Relaxed surfaces of Sc2Ge2O7 (Fd-3m)

Miller indices refer to the conventional cell with roughly a = 9.6 Å. A slab's termination, or an adsorbate's site, needn't be the most stable one. Unless it was free, the lattice is the bulk crystal's, which may come from another functional.

A (110) slab (12 Ge, 42 O and 12 Sc atoms), relaxed in r2SCAN with the first 34 atoms held:
66
Lattice="6.7989 0 0 0 9.6152 0 0 0 25.6805" pbc="T T F"
O 3.69 3.606 10.849
O 6.508 3.606 10.849
O 0.291 6.009 10.849
O 3.108 6.009 10.849
Sc 1.7 2.404 11.14
Ge 5.099 2.404 11.14
Ge 1.7 7.211 11.14
Sc 5.099 7.211 11.14
O 3.69 1.202 11.432
O 6.508 1.202 11.432
O 0.291 8.413 11.432
O 3.108 8.413 11.432
Ge 0 0 12.84
Ge 3.399 0 12.84
O 1.7 0.79 12.84
O 5.099 3.194 12.84
O 1.7 3.606 12.84
Sc 0 4.808 12.84
Sc 3.399 4.808 12.84
O 5.099 6.009 12.84
O 1.7 6.421 12.84
O 5.099 8.825 12.84
O 3.69 1.202 14.249
O 6.508 1.202 14.249
O 0.291 8.413 14.249
O 3.108 8.413 14.249
Sc 1.7 2.404 14.54
Ge 5.099 2.404 14.54
Ge 1.7 7.211 14.54
Sc 5.099 7.211 14.54
O 3.69 3.606 14.831
O 6.508 3.606 14.831
O 0.291 6.009 14.831
O 3.108 6.009 14.831
O 0.153 8.314 7.476
O 3.247 8.314 7.476
Sc 5.099 7.172 7.843
Ge 1.7 7.337 7.851
O 0.326 5.927 8.016
O 3.074 5.927 8.016
O 5.099 5.34 9.248
O 5.099 1.389 9.397
Sc 3.423 0.053 9.51
Sc 6.775 0.053 9.51
O 1.7 3.982 9.453
Ge 0.097 4.867 9.472
Ge 3.302 4.867 9.472
O 1.7 7.98 9.501
O 5.099 8.258 9.483
O 1.7 1.088 9.569
O 1.7 1.088 16.111
Sc 3.423 0.053 16.17
Sc 6.775 0.053 16.17
O 1.7 3.982 16.228
Ge 0.097 4.867 16.208
Ge 3.302 4.867 16.208
O 1.7 7.98 16.179
O 5.099 8.258 16.197
O 5.099 1.389 16.284
O 5.099 5.34 16.432
O 0.326 5.927 17.664
O 3.074 5.927 17.664
Sc 5.099 7.172 17.838
Ge 1.7 7.337 17.83
O 0.153 8.314 18.205
O 3.247 8.314 18.205

A (331) slab (20 Ge, 70 O and 20 Sc atoms), relaxed in r2SCAN with the first 42 atoms held:
110
Lattice="6.7989 0 0 3.3995 14.8179 0 0 0 25.7556" pbc="T T F"
O 5.099 5.449 10.948
Ge 3.399 4.679 11.129
Ge 6.799 4.679 11.129
Ge 5.099 12.088 11.129
Sc 8.499 12.088 11.129
O 1.7 3.91 11.31
O 3.69 10.985 11.688
O 6.508 10.985 11.688
O 5.099 1.57 11.862
O 1.7 1.17 11.956
Sc 0 0 12.232
Sc 3.399 0 12.232
O 3.108 6.172 12.224
O 7.09 6.172 12.224
Ge 1.7 7.409 12.232
Sc 5.099 7.409 12.232
O 3.108 8.646 12.239
O 7.09 8.646 12.239
O 8.499 13.648 12.508
O 5.099 13.248 12.602
O 3.69 3.833 12.776
O 6.508 3.833 12.776
O 8.499 10.908 13.154
Sc 1.7 2.73 13.335
Ge 5.099 2.73 13.335
Ge 3.399 10.139 13.335
Ge 6.799 10.139 13.335
O 5.099 9.369 13.516
O 3.69 1.627 13.894
O 6.508 1.627 13.894
O 1.7 7.03 14.068
O 5.099 6.629 14.162
Sc 3.399 5.459 14.438
Sc 6.799 5.459 14.438
O 3.69 11.632 14.43
O 6.508 11.632 14.43
Ge 5.099 12.868 14.438
Sc 8.499 12.868 14.438
O 3.69 14.105 14.445
O 6.508 14.105 14.445
O 1.7 4.289 14.713
O 5.099 3.889 14.808
O 1.7 5.374 7.44
O 5.099 5.133 7.64
O 3.575 10.331 7.697
O 6.623 10.331 7.697
O 3.721 12.734 7.72
O 6.477 12.734 7.72
Ge 5.099 11.373 7.89
Sc 8.499 11.455 7.869
O 5.099 2.526 8.074
Sc 3.396 4.049 8.052
Sc 6.802 4.049 8.052
O 1.7 2.85 8.157
O 3.242 7.708 8.378
O 6.956 7.708 8.378
O 1.7 -0.001 8.772
Ge 1.7 6.669 8.754
Sc 5.099 6.638 8.897
O 8.499 13.377 8.941
Ge 3.482 14 8.976
Ge 6.717 14 8.976
O 3.074 5.53 9.534
O 7.124 5.53 9.534
O 5.099 11.005 9.641
Sc 3.378 9.248 9.704
Sc 6.821 9.248 9.704
O 8.499 10.619 9.68
Ge 5.099 1.995 9.817
O 3.72 0.727 9.869
O 6.478 0.727 9.869
Sc 1.7 1.951 9.856
O 3.689 3.176 10.085
O 6.51 3.176 10.085
O 8.499 7.808 10.345
O 5.099 8.248 10.327
O 3.667 13.209 10.596
O 6.531 13.209 10.596
O 3.13 9.243 14.966
O 7.068 9.243 14.966
O 1.7 1.531 15.429
Sc 5.099 8.41 15.378
Ge 3.401 0.703 15.597
Ge 6.797 0.703 15.597
Ge 8.499 8.303 15.618
O 8.499 14.813 15.797
O 3.205 7.086 16.202
O 6.994 7.086 16.202
O 5.099 12.384 16.204
O 8.499 12.109 16.294
Sc 1.7 3.233 16.512
Ge 5.099 3.418 16.529
O 3.695 2.285 16.625
O 6.503 2.285 16.625
Sc 3.414 10.891 16.647
Sc 6.784 10.891 16.647
O 5.099 9.756 16.831
O 3.627 4.605 16.965
O 6.571 4.605 16.965
O 8.499 9.496 17.036
O 3.736 14.623 17.211
O 6.462 14.623 17.211
Sc 8.499 13.527 17.615
Ge 3.41 6.225 17.743
Ge 6.788 6.225 17.743
Ge 5.099 13.376 17.658
O 3.566 12.396 18.235
O 6.633 12.396 18.235
O 1.7 6.069 18.43
O 5.099 6.555 18.389

A (211) slab (24 Ge, 84 O and 24 Sc atoms), relaxed in r2SCAN with the first 50 atoms held:
132
Lattice="6.7989 0 0 0 16.6539 0 0 0 26.6761" pbc="T T F"
Ge 1.7 5.551 11.375
Sc 5.099 5.551 11.375
O 1.7 11.797 11.375
Sc 1.7 13.878 11.375
Ge 5.099 13.878 11.375
O 1.7 15.96 11.375
O 5.099 3.232 11.711
O 5.099 15.722 11.711
O 0.291 4.62 12.189
O 3.108 4.62 12.189
O 0.291 8.783 12.189
O 3.108 8.783 12.189
Ge 0 2.776 12.357
Ge 3.399 2.776 12.357
Sc 0 11.103 12.357
Sc 3.399 11.103 12.357
O 3.69 0.932 12.525
O 6.508 0.932 12.525
O 3.69 13.422 12.525
O 6.508 13.422 12.525
O 1.7 2.319 13.002
O 1.7 6.483 13.002
Sc 1.7 0 13.338
Ge 5.099 0 13.338
O 5.099 6.245 13.338
Ge 1.7 8.327 13.338
Sc 5.099 8.327 13.338
O 5.099 10.409 13.338
O 1.7 10.171 13.674
O 1.7 14.335 13.674
O 3.69 3.232 14.151
O 6.508 3.232 14.151
O 3.69 15.722 14.151
O 6.508 15.722 14.151
Sc 0 5.551 14.319
Sc 3.399 5.551 14.319
Ge 0 13.878 14.319
Ge 3.399 13.878 14.319
O 0.291 7.871 14.487
O 3.108 7.871 14.487
O 0.291 12.034 14.487
O 3.108 12.034 14.487
O 5.099 0.932 14.965
O 5.099 13.422 14.965
O 1.7 0.694 15.301
Sc 1.7 2.776 15.301
Ge 5.099 2.776 15.301
O 1.7 4.857 15.301
Ge 1.7 11.103 15.301
Sc 5.099 11.103 15.301
O 1.7 5.732 7.456
Sc 5.099 16.07 7.608
O 5.099 10.084 7.663
O 5.099 13.961 7.764
O 0.16 15.479 7.86
O 3.239 15.479 7.86
Ge 5.099 8.433 7.966
O 0.143 3.218 8.298
O 3.257 3.218 8.298
O 3.685 7.617 8.414
O 6.513 7.617 8.414
Ge 3.426 13.832 8.526
Ge 6.772 13.832 8.526
Sc 0.228 5.328 8.566
Sc 3.172 5.328 8.566
O 3.586 11.997 8.622
O 6.612 11.997 8.622
O 1.7 13.391 8.973
O 1.7 0.817 9.18
Ge 1.7 2.655 9.24
O 5.099 0.64 9.259
Ge 5.099 11.126 9.291
Sc 5.099 2.844 9.437
O 5.099 4.911 9.432
Sc 1.7 11.077 9.427
O 1.7 4.524 9.843
O 1.7 8.859 9.806
O 3.727 10.109 10.126
O 6.471 10.109 10.126
O 3.665 14.33 10.238
O 6.534 14.33 10.238
Sc 0.088 0.178 10.361
Sc 3.312 0.178 10.361
Ge 0.056 8.309 10.402
Ge 3.343 8.309 10.402
O 0.296 2.299 10.582
O 3.103 2.299 10.582
O 0.328 6.498 10.56
O 3.072 6.498 10.56
O 5.099 7.854 10.944
O 5.099 12.024 10.988
O 5.099 8.831 15.704
O 5.099 4.577 15.779
O 0.302 10.183 16.046
O 3.097 10.183 16.046
O 0.381 14.413 16.117
O 3.019 14.413 16.117
Sc 3.484 16.547 16.131
Sc 6.715 16.547 16.131
O 3.711 6.513 16.417
O 6.488 6.513 16.417
Ge 3.442 8.347 16.373
Ge 6.757 8.347 16.373
O 3.748 2.198 16.497
O 6.45 2.198 16.497
O 1.7 12.07 16.86
O 1.7 7.851 16.957
O 5.099 15.898 17.131
Sc 1.7 5.668 17.178
O 5.099 11.725 17.258
Sc 5.099 13.9 17.323
Ge 5.099 5.662 17.392
Ge 1.7 13.893 17.411
O 1.7 2.336 17.63
O 1.7 16.076 17.7
O 0.28 4.528 17.955
O 3.119 4.528 17.955
Sc 0.144 11.208 18.008
Sc 3.255 11.208 18.008
O 3.518 9.042 18.148
O 6.681 9.042 18.148
Ge 3.52 2.835 18.199
Ge 6.679 2.835 18.199
O 0.173 13.377 18.371
O 3.226 13.377 18.371
Ge 1.7 0.846 18.742
O 5.099 3.137 18.863
O 5.099 6.409 18.88
Sc 1.7 8.738 18.917
O 1.7 10.656 19.205
O 0.16 1.386 19.337
O 3.239 1.386 19.337

A (110) slab (20 Ge, 70 O and 20 Sc atoms), relaxed in r2SCAN with the first 34 atoms held:
110
Lattice="6.7989 0 0 0 9.6152 0 0 0 32.4794" pbc="T T F"
O 3.69 1.202 14.249
O 6.508 1.202 14.249
O 0.291 8.413 14.249
O 3.108 8.413 14.249
Sc 1.7 2.404 14.54
Ge 5.099 2.404 14.54
Ge 1.7 7.211 14.54
Sc 5.099 7.211 14.54
O 3.69 3.606 14.831
O 6.508 3.606 14.831
O 0.291 6.009 14.831
O 3.108 6.009 14.831
Sc 0 0 16.24
Sc 3.399 0 16.24
O 1.7 1.202 16.24
O 5.099 1.613 16.24
O 1.7 4.017 16.24
Ge 0 4.808 16.24
Ge 3.399 4.808 16.24
O 5.099 5.598 16.24
O 1.7 8.002 16.24
O 5.099 8.413 16.24
O 3.69 3.606 17.648
O 6.508 3.606 17.648
O 0.291 6.009 17.648
O 3.108 6.009 17.648
Sc 1.7 2.404 17.939
Ge 5.099 2.404 17.939
Ge 1.7 7.211 17.939
Sc 5.099 7.211 17.939
O 3.69 1.202 18.23
O 6.508 1.202 18.23
O 0.291 8.413 18.23
O 3.108 8.413 18.23
O 0.191 8.405 7.572
O 3.208 8.405 7.572
Sc 5.099 7.059 7.891
Ge 1.7 7.341 7.897
O 0.328 6.001 7.994
O 3.071 6.001 7.994
O 5.099 5.186 8.951
O 5.099 1.152 9.302
O 1.7 4.051 9.345
Ge 0.063 4.862 9.42
Ge 3.336 4.862 9.42
Sc 3.408 9.501 9.408
Sc 6.791 9.501 9.408
O 1.7 0.98 9.465
O 5.099 8.093 9.538
O 1.7 7.895 9.585
O 3.701 3.399 10.473
O 6.498 3.399 10.473
Ge 5.099 2.229 10.865
Sc 1.7 2.377 10.857
O 0.205 5.924 10.884
O 3.194 5.924 10.884
Ge 1.7 7.15 11.225
O 3.681 1.178 11.435
O 6.517 1.178 11.435
Sc 5.099 7.354 11.379
O 0.28 8.336 11.528
O 3.12 8.336 11.528
O 5.099 3.233 12.747
Ge 0.024 0.024 12.845
Ge 3.375 0.024 12.845
O 1.7 3.582 12.782
O 1.7 0.767 12.894
Sc 3.42 4.741 12.911
Sc 6.779 4.741 12.911
O 5.099 5.989 12.916
O 1.7 6.356 12.858
O 5.099 8.855 12.88
Ge 0.024 0.024 19.635
Ge 3.375 0.024 19.635
O 1.7 0.767 19.585
Sc 3.42 4.741 19.568
Sc 6.779 4.741 19.568
O 5.099 5.989 19.564
O 1.7 6.356 19.621
O 5.099 8.855 19.599
O 5.099 3.233 19.732
O 1.7 3.582 19.698
O 3.681 1.178 21.045
O 6.517 1.178 21.045
O 0.28 8.336 20.951
O 3.12 8.336 20.951
Sc 5.099 7.354 21.101
Ge 1.7 7.15 21.254
Ge 5.099 2.229 21.614
Sc 1.7 2.377 21.622
O 0.205 5.924 21.595
O 3.194 5.924 21.595
O 3.701 3.399 22.006
O 6.498 3.399 22.006
O 1.7 7.895 22.895
O 5.099 8.093 22.941
O 1.7 0.98 23.014
O 1.7 4.051 23.134
Ge 0.063 4.862 23.06
Ge 3.336 4.862 23.06
Sc 3.408 9.501 23.072
Sc 6.791 9.501 23.072
O 5.099 1.152 23.177
O 5.099 5.186 23.528
O 0.328 6.001 24.485
O 3.071 6.001 24.485
Sc 5.099 7.059 24.588
Ge 1.7 7.341 24.583
O 0.191 8.405 24.907
O 3.208 8.405 24.907
